Relaxed structures from a DFT study of these cases:
- an O vacancy near the interface of amorphous Al2O3 on amorphous InGaZnO4
- an O vacancy with added S near the interface of amorphous Al2O3 on amorphous InGaZnO4

They can include metastable forms and reference structures, such as a clean host or a free molecule. Learned potentials proposed many of the starting structures, and made any amorphous part.

A periodic cell (Al52Ga20In20O157SZn20, charge +3, net moment 1 μB), relaxed in r2SCAN:
270
Lattice="11 0 0 0 11 0 0 0 25.6374" pbc="T T T"
O 7.562 9.489 0.245
Ga 8.291 3.754 0.307
O 0.262 9.923 0.263
In 2.584 3.96 0.5
O 5.676 7.198 0.639
Zn 6.938 0.267 0.667
Zn 3.544 0.532 0.671
Ga 5.699 5.319 1.058
O 8.966 5.329 1.093
In 3.567 7.515 1.099
In 9.4 9.085 1.053
O 5.862 3.256 1.164
In 10.941 6.148 1.157
O 1.384 7.722 1.161
O 3.847 5.382 1.373
O 3.119 2.201 1.65
O 9.101 2.657 1.594
Zn 0 2.915 1.638
O 3.323 9.841 1.645
O 0.441 0.989 1.757
Zn 1.448 9.642 1.848
O 0.93 4.498 2.194
O 5.82 0.291 2.37
Ga 5.746 2.131 2.538
O 8.786 10.613 2.465
O 9.631 7.553 2.556
O 6.401 5.597 2.855
Zn 8.449 5.822 2.932
Ga 10.359 0.329 3.057
O 4.298 7.725 3.11
Ga 2.837 2.029 3.435
Zn 8.826 2.904 3.468
O 0.373 9.746 3.509
In 4.268 9.909 3.514
O 7.122 2.146 3.788
O 1.027 6.736 3.784
O 4.579 2.73 3.881
Zn 4.947 4.742 3.897
Ga 1.327 4.891 3.98
Ga 10.707 8.004 3.996
In 7.364 10.942 4.079
O 2.945 0.416 4.282
O 9.369 4.551 4.251
Zn 2.856 7.15 4.263
In 6.051 7.355 4.269
O 1.639 3.026 4.358
O 10.08 1.467 4.48
O 6.005 9.427 4.538
O 3.196 5.221 4.602
O 7.937 6.918 5.003
Zn 1.579 10.205 4.999
O 2.939 8.858 5.148
Ga 5.774 2.477 5.416
O 6.16 4.297 5.495
O 8.682 10.042 5.505
Zn 0.107 2.94 5.603
O 10.658 8.169 5.821
O 6.685 0.983 5.91
O 0.835 4.874 5.928
In 8.27 4.998 5.926
O 5.112 6.858 6.129
In 9.766 0.513 6.428
In 2.793 4.032 6.361
O 4.196 2.35 6.569
In 8.643 8.22 6.596
Zn 0.269 6.514 6.696
O 0.829 10.748 6.724
In 3.878 8.277 6.908
Zn 2.771 0.891 6.965
O 9.759 2.583 7.035
O 1.539 2.474 7.122
Zn 5.687 5.374 7.271
O 4.242 10.382 7.313
O 9.378 6.293 7.374
In 6.407 10.77 7.502
O 1.75 7.623 7.591
O 7.423 4.367 7.761
Ga 0.81 9.233 7.798
O 7.057 8.822 7.886
O 8.45 0.386 8.118
O 4.036 4.508 8.068
In 8.075 2.505 8.469
Ga 4.428 2.569 8.473
O 6.081 1.704 8.614
O 10.145 9.059 8.63
In 0.23 2.987 8.682
Zn 8.508 5.491 8.981
O 4.169 8.282 9.025
O 3.281 1.102 9.087
Ga 3.88 10.205 9.191
O 5.96 6.057 9.266
O 1.956 9.715 9.293
Zn 2.283 7.606 9.547
O 9.444 3.801 9.606
O 10.879 1.196 9.713
In 6.255 8.08 9.668
O 1.682 3.81 9.922
Ga 4.529 5.121 9.924
In 9.338 10.878 9.944
Zn 1.567 0.429 10.056
Ga 10.062 7.924 10.12
O 5.562 10.245 10.13
O 8.412 7.061 10.193
O 4.505 3.269 10.264
O 0.565 6.941 10.388
Zn 6.132 1.193 10.512
O 8.066 1.486 10.592
O 3.287 6.316 10.737
Ga 2.872 2.821 11.049
O 9.833 9.379 11.321
In 1.201 5.251 11.434
In 9.286 2.86 11.588
O 2.114 1.287 11.678
O 5.571 5.198 11.843
Zn 7.94 6.356 11.948
O 3.361 9.236 11.908
Ga 4.106 7.472 11.961
O 5.902 7.958 11.978
O 5.19 1.191 12.163
Zn 5.003 10.282 12.236
O 10.887 3.888 12.294
O 2.788 4.094 12.358
O 8.177 4.552 12.389
O 10.081 1.222 12.861
Ga 0.938 1.252 13.085
Ga 9.837 8.983 13.133
S 5.369 4.423 13.167
O 8.346 7.801 13.222
O 0.561 8.204 13.434
Ga 2.219 9.147 13.362
Ga 5.878 2.093 13.536
O 3.353 7.141 13.573
Ga 6.659 8.355 13.746
Zn 3.183 5.161 13.83
O 1.045 5.55 13.764
O 7.644 2.41 13.936
O 6.191 10.127 13.933
O 1.477 10.744 13.967
Al 0.206 4.021 14.058
Al 8.082 4.149 14.078
O 1.13 2.566 14.309
O 9.533 9.964 14.625
Al 0.675 6.963 14.73
In 9.272 1.095 14.836
O 9.619 3.885 14.852
O 7.478 5.566 14.981
O 3.107 9.204 15.047
O 5.257 1.513 15.218
O 5.731 7.585 15.22
Al 3.647 7.535 15.459
Al 6.115 10.943 15.538
O 4.061 5.741 15.596
O 10.175 7.202 15.589
Al 1.992 10.435 15.724
O 3.076 3.484 15.832
Al 5.822 5.737 15.809
O 1.956 6.837 15.887
O 7.739 0.335 16.142
Al 1.425 2.53 16.101
Al 8.598 6.507 16.114
Al 9.854 8.97 16.097
O 0.705 4.283 16.191
O 2.312 1.034 16.3
Al 2.407 5.092 16.317
O 8.185 8.28 16.338
O 10.573 1.892 16.41
Al 4.576 2.747 16.393
O 0.504 9.635 16.384
O 5.829 4.051 16.558
Al 9.893 3.591 16.708
O 5.502 9.78 16.715
Al 6.516 8.268 16.924
O 8.117 2.762 17.206
O 8.923 5.112 17.167
O 6.695 6.401 17.305
O 3.984 7.711 17.361
Al 7.3 4.259 17.578
O 2.74 10.162 17.642
Al 7.876 1.111 17.75
O 4.33 1.954 17.916
Al 4.232 9.364 17.892
O 2.544 5.231 18.036
O 1.548 2.588 18.081
Al 0.992 9.575 18.11
Al 2.646 1.07 18.167
Al 2.767 6.922 18.442
O 10.309 3.491 18.53
O 10.179 9.081 18.528
O 6.475 0.505 18.637
O 1.382 7.957 18.622
O 9.331 0.77 18.696
Al 10.887 1.778 18.69
Al 1.133 4.302 18.734
O 6.718 8.512 18.69
O 0.894 0.21 18.829
O 0.081 5.743 18.869
Al 7.184 6.787 19.133
Al 9.428 5.044 19.236
O 7.441 4.729 19.28
O 8.919 6.836 19.304
Al 10.686 7.428 19.292
Al 5.136 1.508 19.485
O 4.554 9.358 19.66
Al 9.472 10.281 19.651
Al 6.38 9.963 19.829
O 3.37 0.88 19.87
O 3.463 6.767 20.043
O 5.945 6.387 20.335
O 1.834 4.259 20.42
O 0.444 1.915 20.459
O 6.001 2.802 20.451
O 7.997 10.172 20.517
Al 0.967 0.197 20.736
Al 6.143 4.621 20.793
Al 4.856 7.759 20.812
O 2.06 9.771 20.848
O 5.585 0.357 20.895
O 9.758 4.723 20.953
O 0.103 7.468 21.015
Al 3.756 10.466 20.979
Al 2.939 5.477 21.124
O 10.443 10.363 21.078
Al 1.269 2.987 21.53
O 6.221 8.776 21.465
O 4.376 4.56 21.64
Al 6.61 1.667 21.83
Al 0.055 5.785 21.847
Al 1.66 8.186 21.794
O 3.614 8.317 22.038
O 1.822 6.303 22.211
Al 7.601 9.625 22.158
O 8.271 2.352 22.261
O 7.184 4.865 22.294
Al 8.87 4.205 22.411
O 0.989 0.488 22.539
O 2.679 2.463 22.526
O 0.402 3.981 22.663
O 3.869 10.963 22.771
Al 4.14 3.365 22.926
Al 10.601 10.25 22.883
O 6.999 0.113 23.024
O 9.068 9.087 23.007
O 5.607 2.394 23.133
O 9.772 5.941 23.11
Al 2.46 0.858 23.325
O 0.769 8.878 23.29
O 5.024 6.477 23.548
Al 6.572 5.782 23.695
Al 4.138 7.943 23.66
Al 9.273 7.468 23.777
Al 5.352 10.86 23.753
Al 8.703 1.726 23.882
O 10.001 0.54 24.202
O 9.308 3.545 24.229
O 7.571 7.185 24.199
O 5.357 9.154 24.264
Al 0.091 3.945 24.36
O 4.065 3.5 24.692
O 2.827 8.065 24.799
O 2.137 0.521 24.979
Al 5.716 2.667 25.019
Al 1.041 8.409 25.026
O 6.688 4.629 25.083
O 5.195 0.831 25.249
O 7.498 1.964 25.189
O 1.003 5.159 25.228
O 10.268 7.669 25.241
Al 6.55 8.242 25.205
O 0.601 2.586 25.359
Al 0.438 0.754 25.514

A periodic cell (Al52Ga20In20O157SZn20, charge +4, net moment 2 μB), relaxed in r2SCAN:
270
Lattice="11 0 0 0 11 0 0 0 25.6374" pbc="T T T"
O 7.544 9.478 0.233
O 0.241 9.901 0.228
Ga 8.287 3.711 0.286
In 2.558 3.949 0.507
Zn 6.927 0.254 0.699
Zn 3.524 0.531 0.679
O 5.655 7.185 0.667
O 8.95 5.297 1.049
In 9.379 9.075 1.046
Ga 5.677 5.296 1.06
In 10.918 6.121 1.128
In 3.54 7.489 1.128
O 5.804 3.236 1.158
O 1.359 7.709 1.163
O 3.825 5.364 1.379
O 9.095 2.638 1.591
Zn 10.998 2.897 1.635
O 0.409 0.96 1.731
O 3.095 2.178 1.678
O 3.281 9.871 1.7
Zn 1.409 9.643 1.829
O 0.925 4.5 2.163
O 5.788 0.289 2.393
O 8.736 10.609 2.439
Ga 5.713 2.131 2.545
O 9.61 7.518 2.521
O 6.391 5.587 2.846
Zn 8.423 5.793 2.889
Ga 10.311 0.326 3.033
O 4.278 7.723 3.125
Ga 2.832 2.039 3.465
Zn 8.828 2.908 3.469
O 0.325 9.732 3.475
In 4.219 9.91 3.557
O 7.106 2.167 3.779
O 1.037 6.727 3.788
O 4.573 2.731 3.909
Zn 4.949 4.745 3.906
Ga 1.319 4.888 3.971
Ga 10.679 7.966 3.958
In 7.328 10.943 4.082
O 9.379 4.572 4.22
O 1.569 3.029 4.284
Zn 2.861 7.138 4.312
In 6.039 7.364 4.271
O 2.91 0.471 4.46
O 10.047 1.465 4.454
O 3.194 5.202 4.606
O 5.956 9.442 4.574
O 7.923 6.939 4.998
Zn 1.461 10.121 5.018
O 2.923 8.886 5.141
Ga 5.853 2.526 5.416
O 6.206 4.349 5.489
O 8.654 10.039 5.476
Zn 0.154 2.904 5.597
O 10.647 8.17 5.768
O 6.74 1.015 5.927
In 8.318 5.035 5.916
O 0.866 4.883 5.968
O 5.07 6.885 6.126
In 9.722 0.513 6.399
In 2.829 4.103 6.421
Zn 2.958 0.935 6.529
O 4.293 2.44 6.584
In 8.645 8.236 6.575
Zn 0.315 6.568 6.688
O 0.73 10.75 6.696
In 3.908 8.371 6.906
O 1.653 2.415 7.039
O 9.819 2.579 7.023
Zn 5.732 5.424 7.266
O 4.242 10.507 7.305
O 9.413 6.338 7.356
In 6.454 10.825 7.546
O 1.766 7.725 7.588
O 7.479 4.404 7.763
O 7.075 8.857 7.876
Ga 0.826 9.328 7.856
O 8.498 0.42 8.147
O 4.091 4.558 8.095
In 8.137 2.548 8.486
Ga 4.479 2.608 8.496
O 6.141 1.756 8.62
In 0.317 2.908 8.603
O 10.172 9.122 8.696
Zn 8.582 5.535 8.967
O 4.204 8.397 9.008
Ga 3.914 10.341 9.189
O 3.4 1.226 9.336
O 6.031 6.137 9.255
O 1.999 9.822 9.297
Zn 2.361 7.734 9.542
O 9.568 3.843 9.567
In 6.279 8.158 9.679
O 10.916 1.253 9.818
O 1.788 3.718 9.826
Ga 4.632 5.179 9.931
In 9.38 10.91 9.988
O 5.635 10.311 10.091
Zn 1.607 0.472 10.153
O 8.499 7.06 10.229
Ga 10.119 7.966 10.162
O 4.644 3.353 10.296
O 0.662 7.025 10.356
Zn 6.196 1.258 10.528
O 8.134 1.558 10.603
O 3.352 6.365 10.696
Ga 3.013 2.766 11.013
In 1.341 5.252 11.168
O 9.892 9.4 11.393
In 9.42 2.951 11.536
O 2.164 1.326 11.767
O 5.592 5.332 11.911
O 3.355 9.256 11.901
Zn 8.058 6.316 11.962
Ga 4.128 7.5 11.977
O 5.893 8.083 11.98
O 5.233 1.21 12.168
Zn 5.035 10.288 12.223
O 2.753 4.121 12.285
O 10.882 4.276 12.267
O 8.169 4.499 12.397
O 10.13 1.379 12.87
Ga 0.981 1.267 13.145
S 5.414 4.463 13.187
O 8.366 7.765 13.247
Ga 9.875 8.927 13.195
Ga 2.219 9.092 13.357
Ga 5.925 2.1 13.548
O 0.576 8.089 13.509
O 3.307 7.163 13.564
Zn 3.221 5.132 13.782
Ga 6.689 8.372 13.752
O 6.225 10.144 13.942
O 1.407 10.688 13.947
O 7.667 2.427 14.028
Al 0.221 4.073 13.97
Al 8.131 4.151 14.107
O 1.1 2.628 14.339
O 1.277 5.413 14.351
O 9.534 9.947 14.655
In 9.268 1.076 14.825
O 9.695 4.005 14.872
Al 0.725 6.993 14.931
O 7.482 5.552 15.004
O 3.127 9.232 15.032
O 5.252 1.522 15.208
O 5.714 7.579 15.197
Al 3.685 7.568 15.461
Al 6.124 10.957 15.54
O 4.022 5.755 15.557
O 10.185 7.21 15.717
Al 1.969 10.426 15.69
Al 5.793 5.723 15.782
O 3.023 3.476 15.85
Al 1.379 2.52 16.148
Al 8.582 6.499 16.138
O 2.002 6.995 16.119
O 7.747 0.329 16.155
Al 2.338 5.11 16.24
Al 9.811 8.987 16.191
O 2.28 1.017 16.276
O 8.132 8.266 16.324
O 10.529 1.889 16.371
Al 4.537 2.754 16.373
O 0.503 9.628 16.377
O 5.789 4.053 16.548
O 0.679 4.24 16.589
Al 9.87 3.577 16.75
O 5.508 9.804 16.717
Al 6.463 8.246 16.927
O 8.082 2.775 17.21
O 8.906 5.111 17.215
O 6.671 6.378 17.307
O 4.081 7.747 17.349
Al 7.258 4.276 17.572
O 2.73 10.159 17.659
Al 7.871 1.119 17.75
O 4.319 1.927 17.885
Al 4.246 9.399 17.895
O 2.574 5.228 17.99
O 1.509 2.477 18.132
Al 0.99 9.568 18.087
Al 2.648 1.048 18.15
Al 2.741 6.944 18.285
O 10.106 9.047 18.428
Al 1.101 4.279 18.548
O 6.475 0.507 18.649
O 10.241 3.433 18.591
O 9.314 0.75 18.708
O 1.34 7.959 18.652
O 6.711 8.501 18.696
Al 10.869 1.75 18.775
O 0.838 0.139 18.885
O 0.054 5.709 18.929
Al 7.158 6.773 19.139
Al 10.648 7.398 19.197
O 7.399 4.731 19.288
Al 9.389 4.988 19.255
O 8.905 6.818 19.358
Al 5.129 1.521 19.455
Al 9.462 10.245 19.629
O 4.552 9.384 19.666
Al 6.382 9.96 19.825
O 3.366 0.901 19.854
O 3.448 6.802 19.924
O 1.806 4.198 20.299
O 5.918 6.391 20.349
O 5.954 2.812 20.445
O 0.395 1.844 20.533
O 7.997 10.153 20.529
Al 0.95 0.134 20.761
Al 6.091 4.624 20.783
Al 4.815 7.763 20.771
O 5.571 0.368 20.892
Al 2.91 5.445 20.894
O 2.12 9.77 20.877
O 9.683 4.646 20.983
O 0.076 7.448 21.004
Al 3.793 10.537 20.96
O 10.461 10.208 21.058
Al 1.291 2.979 21.471
O 6.178 8.784 21.469
O 4.294 4.572 21.598
Al 6.548 1.666 21.825
Al 10.961 5.655 21.848
Al 1.73 8.243 21.818
O 1.7 6.325 21.949
O 3.59 8.177 22.068
O 8.211 2.306 22.243
Al 7.571 9.605 22.164
O 7.117 4.836 22.298
Al 8.757 4.115 22.408
O 2.665 2.41 22.487
O 0.966 0.392 22.566
O 0.487 4.008 22.638
O 3.865 10.925 22.771
Al 4.089 3.374 22.911
Al 10.574 10.189 22.893
O 6.98 0.098 23.041
O 9.042 9.042 23.001
O 5.567 2.41 23.126
O 9.743 5.925 23.11
Al 2.443 0.821 23.319
O 0.756 8.808 23.278
O 4.977 6.388 23.636
Al 6.543 5.744 23.72
Al 4.139 7.878 23.694
Al 9.235 7.434 23.797
Al 5.336 10.816 23.775
Al 8.641 1.649 23.861
O 9.959 0.493 24.181
O 9.296 3.499 24.166
O 7.537 7.153 24.212
Al 0.077 3.916 24.325
O 5.341 9.109 24.268
O 4.011 3.477 24.682
O 2.808 8.033 24.808
O 2.127 0.507 24.98
Al 5.677 2.654 25.014
Al 1.023 8.376 25.033
O 6.676 4.586 25.089
O 7.473 1.948 25.188
O 0.983 5.144 25.187
O 10.246 7.649 25.239
Al 6.532 8.215 25.229
O 5.178 0.808 25.252
O 0.571 2.564 25.335
Al 0.415 0.735 25.493

A periodic cell (Al52Ga20In20O157SZn20, charge +4), relaxed in r2SCAN:
270
Lattice="11 0 0 0 11 0 0 0 25.6374" pbc="T T T"
O 7.526 9.505 0.243
Ga 8.298 3.757 0.295
O 0.254 9.935 0.267
In 2.588 3.942 0.533
Zn 6.931 0.287 0.723
Zn 3.545 0.506 0.689
O 5.67 7.212 0.674
In 9.374 9.108 1.004
Ga 5.696 5.319 1.055
In 3.565 7.515 1.118
O 5.822 3.264 1.171
O 9 5.291 1.167
In 10.955 6.152 1.174
O 1.385 7.73 1.185
O 3.843 5.372 1.429
O 9.102 2.63 1.568
Zn 10.983 2.933 1.648
O 0.453 1.004 1.773
O 3.206 2.162 1.785
O 3.254 9.899 1.757
Zn 1.391 9.642 1.869
O 0.97 4.472 2.231
O 5.718 0.314 2.4
O 8.709 10.658 2.408
Ga 5.482 2.152 2.527
O 9.61 7.585 2.509
O 6.388 5.619 2.852
Zn 8.418 5.899 2.934
Ga 10.284 0.366 3.007
O 4.279 7.76 3.124
Zn 8.637 2.947 3.363
O 0.293 9.776 3.514
Ga 2.743 2.049 3.557
In 4.213 9.946 3.597
O 6.954 2.215 3.742
O 0.963 6.733 3.783
Zn 4.876 4.813 3.86
O 4.471 2.794 3.992
Ga 1.344 4.905 4.016
Ga 10.637 8.011 3.976
In 7.313 0.033 4.053
Zn 2.799 7.181 4.215
In 6.077 7.431 4.21
O 9.359 4.435 4.34
O 9.931 1.493 4.416
O 1.541 3.029 4.5
O 2.899 0.491 4.566
O 3.152 5.268 4.643
O 5.982 9.504 4.57
O 8.007 6.939 4.859
Zn 1.458 10.123 5.038
O 2.896 8.863 5.154
Ga 5.8 2.587 5.414
Zn 10.717 3.217 5.363
O 6.145 4.415 5.452
O 8.605 10.075 5.482
O 10.616 8.196 5.793
O 6.721 1.101 5.934
In 8.198 5.072 5.928
O 0.765 4.9 5.993
O 5.291 7.024 6.113
In 9.761 0.543 6.351
In 2.717 4.1 6.465
Zn 2.893 0.919 6.632
In 8.614 8.245 6.552
O 4.318 2.547 6.715
Zn 0.227 6.57 6.722
O 0.77 10.783 6.74
In 3.816 8.188 6.907
O 9.851 2.59 7.029
Zn 5.632 5.42 7.186
O 4.233 10.4 7.314
O 9.291 6.317 7.362
In 6.429 10.742 7.4
O 1.885 2.468 7.507
O 1.687 7.689 7.603
O 7.358 4.335 7.748
O 3.735 5.338 7.818
O 7.093 8.842 7.895
Ga 0.807 9.313 7.864
O 8.493 0.405 8.054
In 8.052 2.478 8.46
Ga 4.395 2.262 8.561
In 0.236 2.997 8.643
O 6.107 1.576 8.71
O 10.136 9.053 8.661
Zn 8.443 5.457 8.995
O 4.144 8.245 8.993
Ga 3.912 10.139 9.213
O 3.418 0.94 9.393
O 5.968 6.014 9.381
O 1.926 9.723 9.36
O 9.394 3.748 9.61
Ga 4.279 5.329 9.592
Zn 2.231 7.654 9.578
In 6.249 8.058 9.642
O 10.873 1.268 9.877
O 4.146 3.495 9.927
In 9.386 10.802 9.851
Zn 1.608 0.465 10.127
O 8.421 7.041 10.185
Ga 10.056 7.919 10.172
O 5.601 10.077 10.218
O 1.242 3.79 10.322
O 0.555 6.943 10.421
Zn 6.295 0.925 10.561
O 8.158 1.371 10.592
O 3.256 6.37 10.781
Ga 2.778 2.944 11.096
O 9.859 9.387 11.338
In 9.659 2.572 11.442
O 2.179 1.347 11.741
In 1.235 5.427 11.658
Zn 7.783 6.596 11.95
Ga 4.139 7.434 12.048
O 5.975 7.688 12.038
O 3.431 9.204 11.964
O 5.226 1.266 12.107
O 7.406 4.672 12.283
Zn 4.876 10.412 12.339
O 2.825 4.185 12.414
S 5.835 4.332 12.417
O 9.928 4.166 12.76
O 10.242 1.109 12.867
Ga 1.073 1.191 13.176
O 8.39 7.911 13.235
Ga 9.886 9.081 13.177
Ga 2.282 9.048 13.43
Ga 6.023 2.123 13.476
O 0.575 8.22 13.454
O 5.399 5.228 13.633
O 3.242 7.108 13.591
O 7.799 2.416 13.706
O 0.826 5.543 13.726
Al 8.405 4.134 13.849
Ga 6.691 8.395 13.768
O 6.187 10.156 13.898
Zn 3.395 5.018 13.953
O 1.633 10.703 14.001
O 1.06 2.6 14.297
Al 0.081 4.05 14.313
Al 0.666 6.969 14.744
O 9.601 10.024 14.702
O 7.73 5.542 14.841
In 9.334 1.169 14.855
O 5.318 1.537 15.122
O 9.539 3.592 15.101
O 3.207 9.175 15.088
O 5.783 7.559 15.178
Al 5.932 5.656 15.503
Al 3.669 7.499 15.508
Al 6.15 10.962 15.519
O 4.115 5.753 15.676
O 10.216 7.217 15.666
O 3.12 3.497 15.762
Al 2.102 10.421 15.762
O 1.97 6.809 15.869
O 7.751 0.434 16.122
Al 1.449 2.546 16.118
O 0.744 4.305 16.122
Al 8.625 6.496 16.136
Al 9.902 8.984 16.183
O 2.367 1.06 16.274
Al 4.645 2.762 16.316
Al 2.451 5.098 16.329
O 8.206 8.298 16.329
O 5.928 4.025 16.381
O 0.599 9.621 16.378
O 10.648 1.851 16.575
O 5.554 9.768 16.678
Al 9.786 3.484 16.873
Al 6.532 8.21 16.882
O 8.97 5.101 17.221
O 6.786 6.333 17.184
O 8.091 2.784 17.386
O 4.007 7.716 17.384
Al 7.271 4.344 17.544
O 2.819 10.192 17.632
Al 7.881 1.101 17.784
O 4.416 1.988 17.861
Al 4.304 9.366 17.891
O 2.552 5.231 18.047
Al 2.72 1.109 18.141
O 1.621 2.619 18.072
Al 1.059 9.583 18.098
Al 2.795 6.921 18.459
O 10.201 9.083 18.454
O 6.483 0.457 18.639
Al 10.934 1.744 18.647
O 10.365 3.484 18.599
O 1.419 7.973 18.639
O 9.35 0.746 18.706
O 6.677 8.46 18.661
O 0.946 0.201 18.826
Al 1.157 4.302 18.772
O 0.109 5.751 18.886
Al 7.194 6.765 19.136
Al 9.442 5.069 19.225
O 7.407 4.789 19.272
O 8.936 6.864 19.298
Al 10.712 7.436 19.278
Al 5.188 1.528 19.462
Al 9.497 10.253 19.634
O 4.571 9.37 19.675
O 3.439 0.921 19.831
Al 6.395 9.939 19.83
O 3.47 6.764 20.062
O 0.486 1.902 20.444
O 1.849 4.26 20.45
O 5.953 6.41 20.365
O 6.024 2.821 20.456
O 8.022 10.11 20.499
Al 0.982 0.193 20.736
Al 6.151 4.642 20.803
Al 4.853 7.773 20.822
O 5.621 0.375 20.9
O 2.113 9.804 20.87
O 9.749 4.753 20.951
O 0.121 7.492 21.008
Al 3.8 10.529 20.961
O 10.469 10.338 21.064
Al 2.945 5.484 21.152
Al 1.269 2.979 21.54
O 6.214 8.795 21.488
O 4.387 4.575 21.674
Al 6.616 1.689 21.838
Al 0.052 5.804 21.836
Al 1.683 8.195 21.798
O 3.608 8.271 22.066
O 1.809 6.299 22.229
Al 7.612 9.63 22.159
O 8.28 2.363 22.276
O 7.197 4.869 22.312
Al 8.891 4.208 22.415
O 2.679 2.463 22.544
O 0.986 0.492 22.55
O 0.372 3.959 22.665
O 3.888 10.975 22.768
Al 4.137 3.368 22.945
Al 10.612 10.25 22.879
O 7.024 0.124 23.037
O 9.079 9.096 23.017
O 9.785 5.946 23.12
O 5.608 2.4 23.152
Al 2.467 0.85 23.328
O 0.783 8.884 23.298
O 5.033 6.471 23.637
Al 6.59 5.783 23.71
Al 4.137 7.935 23.684
Al 9.282 7.473 23.777
Al 5.368 10.862 23.759
Al 8.69 1.715 23.892
O 10.008 0.551 24.219
O 7.584 7.19 24.221
O 9.319 3.547 24.257
O 5.347 9.158 24.271
Al 0.103 3.95 24.369
O 4.055 3.49 24.719
O 2.833 8.086 24.835
O 2.15 0.528 24.994
Al 5.71 2.652 25.034
Al 1.043 8.415 25.032
O 6.713 4.645 25.114
O 7.486 1.97 25.202
O 10.277 7.67 25.245
Al 6.534 8.239 25.207
O 5.191 0.823 25.268
O 1.011 5.16 25.256
O 0.64 2.603 25.388
Al 0.445 0.766 25.513
